Relaxed structures from a DFT study of one impact of a neutral 25 eV Ar atom on fluorinated monoclinic HfO2(-111), with 18.3 F per nm²; incident along the normal, on a line that passes 1.14 Å from F 1.0 Å above the top and 1.30 Å from Hf 0.5 Å below the top

They can include metastable forms, forms that only their symmetry keeps from distorting, and reference structures, such as a clean host or a free molecule. Many lattices were held, and may come from another functional. Learned potentials proposed many of the starting structures, and made any amorphous part.

A slab after an impact (48 F, 36 Hf and 48 O atoms), relaxed in r2SCAN with the first 45 atoms held:
132
Lattice="11.8704 0 0 -4.9449 11.0328 0 0 0 24.8" pbc="T T F"
F 9.338 1.95 2.002
F 3.736 5.632 2
F -1.868 9.308 2
F 6.496 1.331 2.55
F 0.893 5.012 2.549
F 7.156 8.689 2.55
F 2.478 2.905 2.79
F 8.741 6.584 2.793
F 3.136 10.257 2.793
F -0.059 2.375 2.91
F 6.208 6.051 2.912
F 0.603 9.726 2.913
F 7.902 3.656 3.112
F 2.297 7.333 3.113
F -3.308 11.009 3.113
F 10.588 0.273 3.436
F 4.982 3.952 3.436
F -0.624 7.63 3.437
O 4.238 0.622 3.831
Hf 9.644 2.478 3.787
O -1.368 4.301 3.831
Hf 4.039 6.155 3.787
O 4.898 7.978 3.832
Hf -1.566 9.832 3.787
Hf 6.326 0.195 4.047
Hf 0.721 3.875 4.045
Hf 6.986 7.552 4.046
Hf 3.796 2.488 4.232
Hf -1.809 6.166 4.234
Hf 4.457 9.844 4.234
F 8.348 0.873 4.5
F 2.743 4.551 4.499
F -2.862 8.229 4.502
Hf 0.484 0.349 4.714
Hf 6.749 4.027 4.713
Hf 1.144 7.705 4.713
F 1.806 2.053 4.871
O 5.873 2.157 4.941
F 8.072 5.729 4.874
O 0.267 5.835 4.941
F 2.467 9.407 4.875
O 6.533 9.512 4.942
O -0.677 2.062 5.205
O 5.588 5.74 5.205
O -0.017 9.419 5.206
O 8.498 3.235 5.456
O 2.887 6.898 5.463
O -2.712 10.585 5.458
O 3.812 2.91 6.175
O -1.799 6.58 6.173
O 4.468 10.264 6.183
O 6.6 0.208 6.497
O 0.993 3.87 6.473
O 7.257 7.568 6.489
O 0.214 0.244 6.829
O 6.47 3.924 6.827
O 0.865 7.607 6.823
Hf 5.504 1.975 7.097
Hf -0.095 5.644 7.085
Hf 6.14 9.34 7.121
O 4.2 0.423 7.282
Hf -0.302 2.308 7.297
O -1.394 4.096 7.279
Hf 5.97 6 7.318
O 4.858 7.776 7.282
Hf 0.365 9.67 7.304
O 9.618 1.684 7.503
Hf 8.525 3.477 7.52
O 4.033 5.353 7.55
Hf 2.919 7.14 7.527
O -1.595 9.031 7.513
Hf -2.678 10.822 7.511
Hf 8.363 0.122 7.749
Hf 2.737 3.8 7.721
Hf -2.869 7.463 7.71
O 1.76 1.847 8.004
O 8.007 5.534 7.997
O 2.421 9.2 7.99
O 1.636 5.567 8.325
O 7.242 1.908 8.371
O -3.979 9.256 8.381
O 4.41 2.845 8.649
O -1.163 6.524 8.635
O 5.112 10.228 8.687
O -0.294 2.501 9.357
O 6.023 6.327 9.384
O 0.378 9.918 9.352
O 2.586 0 9.641
O 8.908 3.758 9.596
O 3.27 7.374 9.64
O 2.349 3.62 9.882
F 6.381 3.77 9.927
O -3.209 7.275 9.859
O 2.997 10.971 9.878
F 0.827 7.392 9.974
Hf 1.449 1.761 10.094
Hf 7.73 5.438 10.13
Hf 2.119 9.114 10.081
F 0.143 0.011 10.238
F 5.465 1.216 10.355
F -0.087 4.868 10.369
Hf 4.403 3.283 10.59
Hf -1.148 6.933 10.576
F 6.163 8.691 10.562
Hf -3.579 9.25 10.646
Hf 7.489 1.944 10.727
Hf 5.017 10.671 10.708
Hf 1.944 5.59 10.793
O 9.546 1.556 10.923
O -1.535 8.817 10.93
O 4.029 5.168 10.965
Hf -1.442 3.335 11.08
Hf 4.845 7.017 11.117
Hf -0.755 10.673 11.113
F 3.225 1.798 11.401
F -2.339 5.496 11.418
F 3.829 9.138 11.409
F 0.36 2.272 11.709
F 6.599 5.847 11.739
F 0.996 9.513 11.708
F 8.197 3.512 11.832
F 5.723 2.882 12.017
F 0.155 6.531 12.032
F 2.721 7.04 11.975
F -2.855 10.666 11.96
F 7.361 0.813 12.238
F 8.035 8.213 12.22
F 1.822 4.48 12.318
F 5.889 10.556 12.404
F 4.517 0.134 12.902
F -1.271 3.697 12.922
F 5.11 7.445 12.933
